Relaxed point defects in Bi2Ti4O11 (C2/c)

Each is one defect in a periodic cell, named by the atoms that it adds and removes. Nearby atoms may have rearranged, and its site needn't be the most stable one. Unless it was free, the lattice is the bulk crystal's, which may come from another functional.

Mn in place of one Bi atom (Bi11MnO66Ti24, charge +4), loosely relaxed in r2SCAN:
102
Lattice="7.335 -5.7071 0.0082 7.335 5.7071 0.0082 -0.8029 0 14.9821" pbc="T T T"
Ti 9.344 -0.943 0.261
Ti 2.144 0.959 0.259
Ti 9.403 2.858 0.306
O 9.202 -2.858 0.535
O 1.957 -0.936 0.54
O 9.403 0.943 0.645
O 6.472 1.013 1.179
O 3.849 1.124 1.196
O 6.284 4.522 1.237
O 3.833 -2.81 1.26
O 6.301 -2.704 1.265
O 11.143 -1.093 1.273
O 8.13 -4.768 1.789
O 8.395 -0.964 2
O 8.403 2.88 1.99
Ti 7.919 -2.889 2.075
Ti 7.89 4.755 2.071
Ti 8.018 0.957 2.19
Bi 4.889 3.005 2.353
Bi 4.932 -1.392 2.463
Bi 11.802 0.733 2.574
O 2.603 -0.529 3.285
O 9.819 -3.447 3.485
O 9.844 0.985 3.476
O 7.153 4.699 3.74
O 7.209 -2.657 3.76
O 7.173 0.988 3.803
O 4.579 -2.934 3.981
O 11.738 -1.045 4.014
Mn 2.998 0.831 4.116
O 4.619 0.9 4.054
Bi 9.749 -1.037 4.916
Bi 10.008 2.533 5.034
Ti 6.323 -2.859 5.36
Ti 6.447 4.729 5.438
Ti 6.404 0.957 5.48
O 5.984 -4.78 5.586
O 5.9 -0.936 5.584
O 2.588 0.641 5.619
O 5.926 2.852 5.617
O 10.449 0.724 6.206
O 8.044 4.623 6.289
O 10.441 -2.519 6.397
O 7.931 0.939 6.396
O 7.752 -2.785 6.461
O 4.672 -2.839 6.701
O 4.973 0.939 6.967
O 12.523 -0.933 7.1
Ti 4.99 -0.96 7.326
Ti 12.235 0.924 7.253
Ti 4.826 2.865 7.259
Ti 9.096 -2.872 7.743
Ti 1.59 -0.933 7.896
Ti 9.095 0.914 7.904
O 8.938 -0.971 8.128
O 1.515 0.96 8.081
O 8.928 2.816 8.106
O 3.415 -0.952 8.353
O 6.092 -4.478 8.593
O 6.126 -1.099 8.669
O 10.854 0.896 8.746
O 6.046 2.753 8.7
O 3.494 2.769 8.798
O 7.851 4.76 9.442
O 7.987 0.911 9.496
O 8.084 -2.853 9.572
Ti 7.573 -4.678 9.651
Ti 7.687 -1.004 9.716
Ti 7.569 2.811 9.662
Bi 4.098 -2.861 10.242
Bi 11.479 -0.833 10.249
Bi 4.163 1.162 10.172
O 9.438 -0.927 10.919
O 2.084 0.933 10.882
O 9.373 2.858 10.873
O 6.633 -4.79 11.232
O 6.753 -0.981 11.313
O 6.725 2.736 11.31
O 4.009 -1.028 11.642
O 11.28 1.016 11.635
O 3.996 2.847 11.613
Bi 9.273 -2.83 12.309
Bi 1.973 -0.8 12.314
Bi 9.177 1.065 12.284
Ti 5.878 -4.769 12.905
Ti 5.777 -0.939 12.854
Ti 5.83 2.808 12.907
O 12.729 -0.965 13.035
O 5.442 -2.875 13.103
O 5.393 0.932 13.063
O 9.898 -0.934 13.739
O 2.614 0.936 13.697
O 7.402 -4.781 13.81
O 9.927 2.732 13.754
O 7.247 -0.907 13.963
O 7.301 2.812 13.963
O 4.411 -0.97 14.527
O 4.437 2.845 14.463
Ti 4.269 -2.909 14.624
Ti 11.593 -0.982 14.596
O 11.894 0.915 14.604
Ti 4.351 0.91 14.774

Mn in place of one Bi atom (Bi11MnO66Ti24, charge +2, atomic moments summing to 1.9 μB), loosely relaxed in r2SCAN:
102
Lattice="7.335 -5.7071 0.0082 7.335 5.7071 0.0082 -0.8029 0 14.9821" pbc="T T T"
Ti 2.239 0.948 0.214
Ti 9.476 -0.956 0.257
Ti 9.499 2.876 0.273
O 9.293 -2.897 0.542
O 1.994 -0.95 0.525
O 9.498 0.928 0.621
O 6.6 0.889 1.069
O 6.548 4.859 1.125
O 6.501 -2.978 1.199
O 3.903 -2.791 1.279
O 11.26 -1.073 1.294
O 3.936 0.938 1.252
O 8.378 2.838 1.906
O 8.446 -0.965 1.982
Ti 8.028 -2.823 2.135
O 1.28 0.929 2.233
Ti 8.035 0.934 2.168
Ti 8.021 4.684 2.162
Bi 11.804 0.835 2.584
Bi 4.674 -1.157 2.684
Bi 4.74 2.972 2.772
O 9.948 -2.907 3.339
O 2.608 -0.978 3.339
O 9.798 1.016 3.443
Mn 2.54 0.884 3.646
O 7.047 0.989 3.722
O 7.077 4.595 3.74
O 7.235 -2.665 3.808
O 4.271 0.935 3.946
O 4.537 -2.978 4.069
O 11.731 -0.923 4.132
Bi 9.675 -1.191 4.855
O 1.776 0.915 5.044
Bi 9.898 2.573 4.963
Ti 6.288 -2.863 5.363
Ti 6.288 0.954 5.416
Ti 6.377 4.734 5.44
O 5.78 -0.928 5.51
O 5.79 2.845 5.525
O 5.993 -4.775 5.632
O 10.401 0.822 6.268
O 7.943 4.541 6.333
O 10.378 -2.581 6.38
O 7.809 0.947 6.362
O 7.668 -2.685 6.525
O 4.732 -2.834 6.796
O 4.932 0.939 6.958
O 12.438 -0.936 7.08
Ti 4.77 2.837 7.243
Ti 4.978 -0.96 7.329
Ti 12.174 0.933 7.261
Ti 9.052 -2.889 7.735
Ti 9.069 0.903 7.818
Ti 1.552 -0.953 7.892
O 1.461 0.948 8.022
O 8.942 -0.964 8.125
O 8.937 2.8 8.109
O 3.39 -0.935 8.301
O 6.067 2.783 8.619
O 6.032 -4.562 8.678
O 6.104 -1.062 8.692
O 10.811 0.884 8.779
O 3.488 2.77 8.803
O 8.063 -2.859 9.543
O 7.951 0.906 9.465
O 7.864 4.745 9.461
Ti 7.55 2.779 9.643
Ti 7.567 -4.686 9.668
Ti 7.681 -0.981 9.717
Bi 4.095 -2.885 10.209
Bi 11.469 -0.84 10.202
Bi 4.168 1.175 10.228
O 2.114 0.9 10.849
O 9.448 -0.922 10.919
O 9.371 2.839 10.904
O 6.742 -4.804 11.306
O 6.778 -1.033 11.317
O 6.666 2.734 11.258
O 4.037 -1.037 11.619
O 11.356 1.02 11.62
O 3.989 2.861 11.644
Bi 9.27 -2.691 12.332
Bi 2.011 -0.817 12.282
Bi 9.296 1.137 12.398
Ti 5.882 -4.788 12.94
Ti 5.836 -0.96 12.902
Ti 5.873 2.805 12.926
O 5.417 0.918 13.04
O 5.514 -2.882 13.129
O 5.467 4.715 13.064
O 2.645 0.942 13.728
O 9.985 -1.051 13.761
O 10.013 2.796 13.765
O 7.357 -0.913 13.941
O 7.425 2.739 13.865
O 7.355 -4.807 13.957
O 4.523 -0.99 14.518
O 11.81 0.908 14.493
O 4.594 2.822 14.537
Ti 4.423 -2.889 14.744
Ti 11.757 -0.998 14.755
Ti 4.424 0.916 14.816

Mn in place of one Bi atom (Bi11MnO66Ti24, atomic moments summing to 3.8 μB), loosely relaxed in r2SCAN:
102
Lattice="7.335 -5.7071 0.0082 7.335 5.7071 0.0082 -0.8029 0 14.9821" pbc="T T T"
Ti 9.463 -0.905 0.271
Ti 2.119 0.996 0.265
Ti 9.445 2.903 0.269
O 9.347 -2.829 0.49
O 2.013 -0.927 0.492
O 9.332 0.979 0.491
O 6.519 -2.849 1.087
O 6.469 0.946 1.108
O 6.527 4.794 1.094
O 3.876 -2.791 1.256
O 11.208 -0.857 1.254
O 3.861 1 1.28
O 8.389 -4.737 1.923
O 8.353 -0.921 1.88
O 8.312 2.85 1.854
Ti 7.974 0.965 2.111
Ti 8.025 -2.846 2.159
Ti 8.046 4.784 2.188
Bi 11.847 0.743 2.733
Bi 4.441 -1.116 2.774
Bi 4.434 2.553 2.862
O 9.739 -2.727 3.315
O 2.397 -1.191 3.297
O 9.782 0.955 3.372
O 7.055 -2.734 3.719
O 7.053 0.995 3.738
O 7.045 4.731 3.722
O 4.392 -2.878 4.176
O 11.717 -0.943 4.186
O 4.236 0.912 4.321
Bi 9.659 -1.107 4.801
Bi 9.651 2.814 4.804
Ti 6.245 -2.863 5.364
Ti 6.271 0.93 5.402
Ti 6.243 4.734 5.369
O 5.9 -4.765 5.58
O 5.859 -0.951 5.58
O 5.827 2.83 5.561
Mn 3.043 0.937 5.847
O 10.411 -2.858 6.166
O 3.086 -0.958 6.16
O 10.395 0.978 6.286
O 7.767 -2.776 6.36
O 7.758 0.935 6.416
O 7.747 4.616 6.378
O 4.942 -2.865 7.001
O 12.251 -0.957 7.005
O 4.846 0.94 6.997
Ti 4.877 -1.005 7.323
Ti 12.147 0.956 7.271
Ti 4.869 2.909 7.318
O 1.907 0.923 7.501
Ti 9.052 -2.837 7.697
Ti 1.733 -1.02 7.662
Ti 9.128 0.933 7.72
O 9.006 -0.967 8.002
O 9.006 2.818 8.016
O 6.159 -4.782 8.556
O 6.187 -0.96 8.581
O 6.183 2.82 8.57
O 3.514 -1.028 8.732
O 3.505 2.81 8.725
O 10.86 0.9 8.797
O 8.044 -2.943 9.338
O 0.713 -0.907 9.319
O 8.028 0.934 9.466
Ti 7.674 2.841 9.648
Ti 7.56 -4.779 9.718
Ti 7.683 -0.955 9.66
Bi 4.145 -2.631 10.224
Bi 11.488 -0.719 10.249
Bi 4.118 1.177 10.201
O 2.061 0.939 10.812
O 9.421 -0.976 10.854
O 9.417 2.902 10.877
O 6.632 -4.837 11.224
O 6.717 -1.086 11.208
O 6.704 2.856 11.2
O 4.013 -0.906 11.641
O 4 2.861 11.648
O 11.312 0.988 11.665
Bi 9.31 -2.608 12.403
Bi 1.983 -0.737 12.368
Bi 9.288 1.196 12.402
Ti 5.856 -0.942 12.888
Ti 5.847 2.876 12.881
Ti 5.809 -4.743 12.956
O 5.461 -2.847 13.057
O 5.483 0.957 13.057
O 5.454 4.759 13.058
O 9.982 -0.965 13.726
O 2.644 0.931 13.738
O 9.977 2.843 13.725
O 7.378 -4.753 13.842
O 7.393 -0.945 13.829
O 7.391 2.865 13.819
O 4.52 -0.944 14.448
O 11.849 0.959 14.471
O 4.523 2.853 14.46
Ti 4.408 -2.838 14.789
Ti 11.756 -0.971 14.817
Ti 4.39 0.953 14.755

Mn in place of one Bi atom (Bi11MnO66Ti24, charge -2, atomic moments summing to 3.8 μB), loosely relaxed in r2SCAN:
102
Lattice="7.335 -5.7071 0.0082 7.335 5.7071 0.0082 -0.8029 0 14.9821" pbc="T T T"
Ti 2.14 0.962 0.247
Ti 9.499 -0.935 0.266
Ti 9.481 2.869 0.262
O 2.077 -0.953 0.541
O 9.315 0.946 0.51
O 9.414 -2.853 0.584
O 6.538 -2.832 1.097
O 6.56 4.733 1.098
O 6.496 0.922 1.186
O 3.907 -2.895 1.255
O 11.257 -0.839 1.261
O 3.895 0.95 1.268
O 8.354 -4.76 1.883
O 8.482 -0.962 2.005
O 8.434 2.857 1.952
Ti 8.02 -2.878 2.123
Ti 8.055 0.939 2.14
Ti 8.057 4.763 2.171
Bi 4.49 -1.112 2.676
Bi 11.905 0.744 2.729
Bi 4.567 2.575 2.681
O 2.491 -0.908 3.412
O 9.88 0.979 3.352
O 9.846 -3.069 3.464
O 7.081 4.761 3.743
O 7.125 -2.747 3.755
O 7.276 1.057 3.817
O 11.71 -1.017 4.137
O 4.608 0.887 4.064
O 4.411 -2.832 4.156
Bi 9.668 -1.321 4.789
Bi 9.679 2.685 4.77
Mn 2.739 0.706 4.86
Ti 6.225 -2.841 5.367
Ti 6.258 0.956 5.361
Ti 6.213 4.75 5.372
O 5.819 -4.748 5.537
O 5.859 -0.936 5.586
O 5.826 2.851 5.563
O 10.335 -2.899 6.228
O 2.999 -0.834 6.251
O 10.346 1.059 6.265
O 7.727 -2.842 6.395
O 7.683 4.725 6.422
O 7.722 0.961 6.45
O 4.896 -2.834 6.986
O 12.181 -0.945 6.968
O 4.905 0.964 6.986
Ti 4.763 -0.91 7.245
Ti 12.09 0.986 7.234
Ti 4.775 2.875 7.25
Ti 9.026 -2.891 7.737
Ti 1.706 -0.955 7.682
Ti 9.046 0.938 7.732
O 8.934 -0.968 8.019
O 1.57 0.938 8.027
O 8.939 2.853 8.035
O 6.065 -4.769 8.591
O 6.061 -0.945 8.63
O 6.07 2.855 8.609
O 3.459 2.799 8.74
O 3.463 -0.986 8.757
O 10.812 0.903 8.767
O 7.962 -2.864 9.424
O 7.988 0.945 9.44
O 7.97 4.749 9.429
Ti 7.574 -4.769 9.595
Ti 7.594 -0.947 9.598
Ti 7.601 2.865 9.595
Bi 4.152 -2.583 10.169
Bi 11.501 -0.687 10.185
Bi 4.151 1.199 10.173
O 9.453 -0.93 10.849
O 2.101 0.981 10.843
O 9.443 2.892 10.854
O 6.709 -4.852 11.235
O 6.738 2.765 11.246
O 6.753 -1.023 11.26
O 4.026 -0.911 11.633
O 11.344 0.978 11.643
O 4.023 2.863 11.645
Bi 9.308 -2.6 12.316
Bi 1.975 -0.689 12.309
Bi 9.29 1.211 12.299
Ti 5.857 -4.765 12.884
Ti 5.872 -0.972 12.892
Ti 5.865 2.849 12.881
O 5.467 -2.872 13.046
O 5.502 0.929 13.091
O 5.473 4.737 13.054
O 9.99 -1.012 13.748
O 2.668 0.909 13.731
O 9.984 2.797 13.728
O 7.399 -4.768 13.859
O 7.376 -1.012 13.909
O 7.383 2.862 13.879
O 4.515 -0.975 14.475
O 11.883 0.931 14.474
O 4.533 2.827 14.492
Ti 4.405 -2.89 14.751
Ti 11.781 -0.981 14.782
Ti 4.434 0.916 14.753

Mn in place of one Bi atom (Bi11MnO66Ti24, charge -1, atomic moments summing to 4.7 μB), loosely relaxed in r2SCAN:
102
Lattice="7.335 -5.7071 0.0082 7.335 5.7071 0.0082 -0.8029 0 14.9821" pbc="T T T"
Ti 2.135 0.983 0.246
Ti 9.498 -0.916 0.26
Ti 9.486 2.89 0.261
O 9.398 -2.844 0.525
O 2.065 -0.943 0.511
O 9.312 0.959 0.472
O 6.553 -2.866 1.098
O 6.555 4.771 1.102
O 3.897 -2.891 1.24
O 6.474 0.942 1.182
O 11.239 -0.827 1.255
O 3.879 0.969 1.272
O 8.396 -4.753 1.907
O 8.42 -0.941 1.923
O 8.379 2.855 1.887
Ti 8.037 0.955 2.126
Ti 8.052 -2.862 2.16
Ti 8.066 4.775 2.188
Bi 4.502 -1.017 2.704
Bi 11.878 0.829 2.733
Bi 4.509 2.643 2.691
O 2.465 -1.063 3.346
O 9.85 0.989 3.347
O 9.818 -2.848 3.364
O 7.121 -2.755 3.749
O 7.096 4.711 3.746
O 7.243 0.999 3.799
O 4.537 0.905 4.045
O 4.419 -2.825 4.164
O 11.741 -0.955 4.159
Bi 9.697 -1.157 4.785
Bi 9.686 2.856 4.789
Ti 6.232 -2.85 5.366
Mn 3.014 0.927 5.409
Ti 6.27 0.945 5.355
Ti 6.222 4.746 5.37
O 5.842 -4.755 5.557
O 5.847 -0.944 5.575
O 5.823 2.841 5.558
O 10.328 -2.839 6.218
O 2.993 -0.983 6.241
O 10.356 1.001 6.287
O 7.724 -2.836 6.407
O 7.694 4.697 6.426
O 7.695 0.94 6.474
O 4.749 0.946 6.868
O 4.92 -2.847 7.005
O 12.214 -0.959 6.998
Ti 4.796 -0.963 7.286
Ti 12.095 0.971 7.253
Ti 4.796 2.886 7.278
Ti 9.017 -2.868 7.74
Ti 1.693 -0.983 7.707
Ti 9.071 0.938 7.724
O 8.951 -0.97 8.03
O 1.598 0.926 7.992
O 8.945 2.83 8.047
O 6.086 -4.781 8.587
O 6.104 -0.886 8.581
O 6.099 2.763 8.57
O 3.468 2.793 8.736
O 3.477 -0.999 8.763
O 10.823 0.904 8.79
O 7.954 -2.867 9.41
O 7.957 4.729 9.418
O 8.017 0.936 9.475
Ti 7.585 -4.773 9.602
Ti 7.621 -0.94 9.627
Ti 7.612 2.835 9.622
Bi 4.136 -2.611 10.21
Bi 11.475 -0.695 10.216
Bi 4.121 1.184 10.197
O 2.073 0.962 10.844
O 9.422 -0.952 10.863
O 9.416 2.895 10.878
O 6.687 -4.846 11.221
O 6.696 -1.034 11.225
O 6.688 2.776 11.223
O 4.006 -0.912 11.655
O 11.332 0.984 11.656
O 4.008 2.857 11.663
Bi 1.955 -0.708 12.337
Bi 9.299 -2.606 12.355
Bi 9.29 1.214 12.356
Ti 5.855 -4.753 12.881
Ti 5.868 -0.965 12.893
Ti 5.86 2.863 12.888
O 5.474 -2.864 13.048
O 5.501 0.938 13.098
O 5.473 4.747 13.057
O 10.003 -1.001 13.741
O 2.673 0.909 13.742
O 9.999 2.826 13.722
O 7.4 -4.765 13.845
O 7.405 -0.993 13.845
O 7.407 2.865 13.829
O 4.544 -0.968 14.49
O 11.881 0.943 14.466
O 4.546 2.84 14.502
Ti 4.426 -2.876 14.787
Ti 11.781 -0.958 14.804
Ti 4.426 0.931 14.757

Mn in place of one Bi atom (Bi11MnO66Ti24, charge +1, atomic moments summing to 2.9 μB), loosely relaxed in r2SCAN:
102
Lattice="7.335 -5.7071 0.0082 7.335 5.7071 0.0082 -0.8029 0 14.9821" pbc="T T T"
Ti 9.463 -0.914 0.264
Ti 2.121 0.993 0.266
Ti 9.438 2.904 0.259
O 9.329 -2.832 0.477
O 2.013 -0.928 0.482
O 9.346 0.973 0.494
O 6.5 -2.841 1.105
O 6.467 0.941 1.104
O 6.521 4.788 1.102
O 3.874 -2.788 1.257
O 11.21 -0.9 1.271
O 3.86 1.005 1.28
O 8.312 2.845 1.843
O 8.383 -4.739 1.916
O 8.348 -0.921 1.868
Ti 8.021 -2.845 2.143
Ti 7.979 0.961 2.075
Ti 8.052 4.781 2.175
Bi 4.434 -1.177 2.741
Bi 11.846 0.737 2.721
Bi 4.413 2.594 2.857
O 9.73 -2.703 3.306
O 2.4 -1.201 3.271
O 9.782 0.939 3.383
O 7.07 -2.709 3.721
O 7.067 0.995 3.73
O 7.056 4.715 3.721
O 4.416 -2.887 4.166
O 11.725 -0.955 4.182
O 4.206 0.955 4.406
Bi 9.653 -1.088 4.782
Bi 9.68 2.8 4.771
Ti 6.263 -2.86 5.349
Ti 6.296 0.936 5.362
Ti 6.264 4.74 5.361
O 5.902 -4.764 5.578
O 5.862 -0.938 5.6
O 5.841 2.829 5.602
Mn 3.196 0.925 5.955
O 10.435 -2.887 6.167
O 3.11 -0.92 6.153
O 10.396 0.967 6.284
O 7.775 -2.777 6.364
O 7.745 0.936 6.424
O 7.762 4.631 6.377
O 4.944 -2.873 7.005
O 12.259 -0.94 7.019
O 4.698 0.948 6.96
Ti 4.877 -1.07 7.334
Ti 12.151 0.957 7.288
Ti 4.876 2.977 7.345
O 1.968 0.936 7.486
Ti 9.043 -2.82 7.708
Ti 1.736 -1.024 7.669
Ti 9.139 0.936 7.713
O 9.011 -0.961 7.999
O 9.011 2.822 8.006
O 6.173 -4.773 8.544
O 6.196 -0.876 8.551
O 6.192 2.741 8.551
O 3.516 -1.043 8.733
O 3.506 2.831 8.733
O 10.866 0.903 8.798
O 8.026 -2.935 9.331
O 0.7 -0.903 9.3
O 8.049 0.941 9.48
Ti 7.555 -4.774 9.735
Ti 7.687 -0.939 9.668
Ti 7.684 2.835 9.655
Bi 4.107 1.174 10.206
Bi 4.134 -2.645 10.257
Bi 11.474 -0.719 10.272
O 2.043 0.938 10.811
O 9.407 -0.979 10.864
O 9.402 2.906 10.882
O 6.606 -4.842 11.221
O 6.693 -1.088 11.191
O 6.684 2.874 11.182
O 3.997 -0.904 11.65
O 11.295 0.99 11.678
O 3.987 2.86 11.653
Bi 9.295 -2.615 12.42
Bi 1.964 -0.745 12.383
Bi 9.272 1.186 12.413
Ti 5.849 -0.937 12.884
Ti 5.84 2.871 12.874
Ti 5.808 -4.747 12.965
O 5.475 0.957 13.045
O 5.46 -2.848 13.062
O 5.449 4.756 13.06
O 9.983 -0.963 13.73
O 2.642 0.934 13.735
O 9.978 2.833 13.73
O 7.381 -4.759 13.832
O 7.395 -0.937 13.815
O 7.392 2.85 13.807
O 4.52 -0.943 14.449
O 11.852 0.955 14.485
O 4.524 2.849 14.455
Ti 4.38 0.951 14.75
Ti 4.408 -2.843 14.775
Ti 11.76 -0.981 14.816

Mn in place of one Bi atom (Bi11MnO66Ti24, charge +3, atomic moments summing to 1 μB), loosely relaxed in r2SCAN:
102
Lattice="7.335 -5.7071 0.0082 7.335 5.7071 0.0082 -0.8029 0 14.9821" pbc="T T T"
Ti 2.256 0.95 0.202
Ti 9.474 -0.975 0.263
Ti 9.482 2.894 0.273
O 9.259 -2.904 0.525
O 1.947 -0.946 0.509
O 9.653 0.925 0.777
O 6.637 0.877 1.035
O 6.503 4.839 1.134
O 6.46 -2.937 1.213
O 3.943 0.877 1.235
O 3.891 -2.687 1.276
O 11.257 -1.175 1.279
O 8.37 2.839 1.908
O 8.46 -0.964 2.001
Ti 8.002 -2.814 2.13
Ti 7.979 4.686 2.137
Ti 8.013 0.94 2.209
O 1.249 0.933 2.262
Bi 11.588 0.935 2.418
Bi 4.712 -1.121 2.661
Bi 4.743 3.051 2.768
O 9.937 -2.996 3.276
O 2.595 -0.848 3.271
O 9.711 1.05 3.541
Mn 2.491 0.92 3.711
O 6.949 0.95 3.703
O 7.064 4.56 3.736
O 7.244 -2.667 3.813
O 4.536 -2.964 4.015
O 4.178 0.935 3.987
O 11.7 -0.932 4.105
Bi 9.69 -1.078 4.907
O 1.744 0.937 5.074
Bi 9.989 2.579 5.092
Ti 6.279 -2.871 5.343
Ti 6.392 4.731 5.434
O 5.786 -0.934 5.524
Ti 6.323 0.95 5.451
O 5.818 2.837 5.549
O 5.999 -4.784 5.641
O 10.425 0.744 6.258
O 7.871 0.931 6.33
O 7.994 4.586 6.292
O 10.379 -2.586 6.375
O 7.653 -2.717 6.526
O 4.675 -2.854 6.757
O 4.952 0.927 6.969
O 12.464 -0.952 7.093
Ti 4.982 -0.972 7.33
Ti 12.209 0.912 7.273
Ti 4.772 2.835 7.251
Ti 9.047 -2.894 7.73
Ti 1.56 -0.955 7.888
Ti 9.079 0.892 7.86
O 1.475 0.941 8.024
O 8.934 -0.974 8.113
O 8.924 2.795 8.087
O 3.393 -0.95 8.302
O 6.056 2.765 8.648
O 6.047 -4.552 8.677
O 6.104 -1.091 8.696
O 10.818 0.884 8.771
O 3.484 2.763 8.795
O 7.96 0.899 9.468
O 7.865 4.74 9.454
O 8.074 -2.869 9.551
Ti 7.552 2.782 9.646
Ti 7.586 -4.695 9.678
Ti 7.686 -1.001 9.719
Bi 4.124 -2.876 10.217
Bi 11.495 -0.84 10.218
Bi 4.189 1.18 10.211
O 2.128 0.897 10.843
O 9.463 -0.924 10.904
O 9.393 2.848 10.889
O 6.747 -4.807 11.303
O 6.808 -1.049 11.329
O 6.705 2.742 11.275
O 4.059 -1.05 11.617
O 11.363 1.022 11.621
O 4.007 2.866 11.629
Bi 9.285 -2.71 12.315
Bi 2.029 -0.817 12.274
Bi 9.286 1.126 12.38
Ti 5.893 -4.793 12.942
Ti 5.844 -0.944 12.897
Ti 5.879 2.793 12.924
O 5.413 0.919 13.015
O 5.538 -2.879 13.137
O 5.474 4.709 13.063
O 2.645 0.964 13.717
O 9.976 -1.036 13.754
O 10.007 2.779 13.771
O 7.42 2.671 13.896
O 7.359 -4.817 13.95
O 7.354 -0.842 13.976
O 4.518 -0.983 14.481
O 11.815 0.911 14.512
O 4.594 2.815 14.519
Ti 4.422 -2.874 14.712
Ti 11.737 -1.008 14.723
Ti 4.434 0.919 14.813

Fe in place of one Bi atom (Bi11FeO66Ti24, charge -1, atomic moments summing to 1.9 μB), loosely relaxed in r2SCAN:
102
Lattice="7.335 -5.7071 0.0082 7.335 5.7071 0.0082 -0.8029 0 14.9821" pbc="T T T"
Ti 9.474 -0.909 0.264
Ti 2.128 0.995 0.26
Ti 9.454 2.904 0.264
O 9.357 -2.832 0.498
O 2.021 -0.927 0.494
O 9.332 0.978 0.495
O 6.534 -2.856 1.074
O 6.48 0.93 1.105
O 6.537 4.799 1.077
O 11.216 -0.836 1.247
O 3.883 -2.788 1.255
O 3.869 0.986 1.286
O 8.307 2.852 1.845
O 8.394 -4.74 1.921
O 8.363 -0.926 1.883
Ti 7.994 0.965 2.106
Ti 8.028 -2.847 2.16
Ti 8.05 4.783 2.182
Bi 11.826 0.763 2.734
Bi 4.43 -1.104 2.819
Bi 4.427 2.527 2.905
O 9.731 -2.734 3.333
O 2.384 -1.178 3.301
O 9.777 0.946 3.366
O 7.038 -2.724 3.707
O 7.057 0.991 3.732
O 7.032 4.734 3.709
O 4.39 -2.868 4.193
O 11.705 -0.936 4.185
O 4.257 0.901 4.35
Bi 9.644 -1.118 4.815
Bi 9.654 2.829 4.824
Ti 6.248 -2.868 5.368
Ti 6.255 0.929 5.381
Ti 6.237 4.745 5.365
O 5.894 -4.766 5.567
O 5.862 -0.953 5.586
O 5.823 2.833 5.55
Fe 3.043 0.925 5.946
O 10.426 -2.809 6.183
O 3.094 -1.067 6.201
O 7.781 -2.795 6.335
O 10.39 0.987 6.291
O 7.748 0.94 6.405
O 7.745 4.626 6.362
O 4.975 -2.874 7.015
O 12.263 -0.948 7
O 4.883 0.938 7.037
Ti 4.825 -0.985 7.278
Ti 12.136 0.964 7.267
Ti 4.848 2.909 7.283
Ti 1.745 -0.993 7.644
O 1.867 0.923 7.6
Ti 9.07 -2.852 7.677
Ti 9.105 0.934 7.726
O 8.975 -0.966 8.002
O 8.983 2.819 8.026
O 6.145 -4.79 8.572
O 6.141 -0.996 8.609
O 6.155 2.853 8.584
O 3.504 -1.007 8.75
O 3.506 2.812 8.729
O 10.848 0.898 8.79
O 8.045 -2.934 9.34
O 0.706 -0.916 9.337
O 8.002 0.936 9.449
Ti 7.647 -0.965 9.619
Ti 7.659 2.855 9.618
Ti 7.571 -4.778 9.698
Bi 4.158 -2.61 10.2
Bi 11.493 -0.713 10.231
Bi 4.127 1.186 10.174
O 9.436 -0.959 10.848
O 2.081 0.944 10.809
O 9.434 2.903 10.865
O 6.665 -4.835 11.229
O 6.735 -1.086 11.225
O 6.721 2.832 11.212
O 4.026 -0.907 11.636
O 4.009 2.864 11.64
O 11.332 0.987 11.653
Bi 1.99 -0.725 12.348
Bi 9.306 -2.591 12.365
Bi 9.303 1.212 12.36
Ti 5.814 -4.743 12.945
Ti 5.862 -0.945 12.88
Ti 5.854 2.87 12.872
O 5.466 -2.849 13.056
O 5.485 0.954 13.057
O 5.458 4.756 13.052
O 9.981 -0.984 13.722
O 2.647 0.924 13.738
O 9.977 2.838 13.72
O 7.389 -0.947 13.846
O 7.39 2.863 13.831
O 7.374 -4.756 13.851
O 4.519 -0.948 14.448
O 11.849 0.957 14.458
O 4.527 2.848 14.463
Ti 4.406 -2.84 14.79
Ti 11.76 -0.974 14.814
Ti 4.395 0.95 14.759
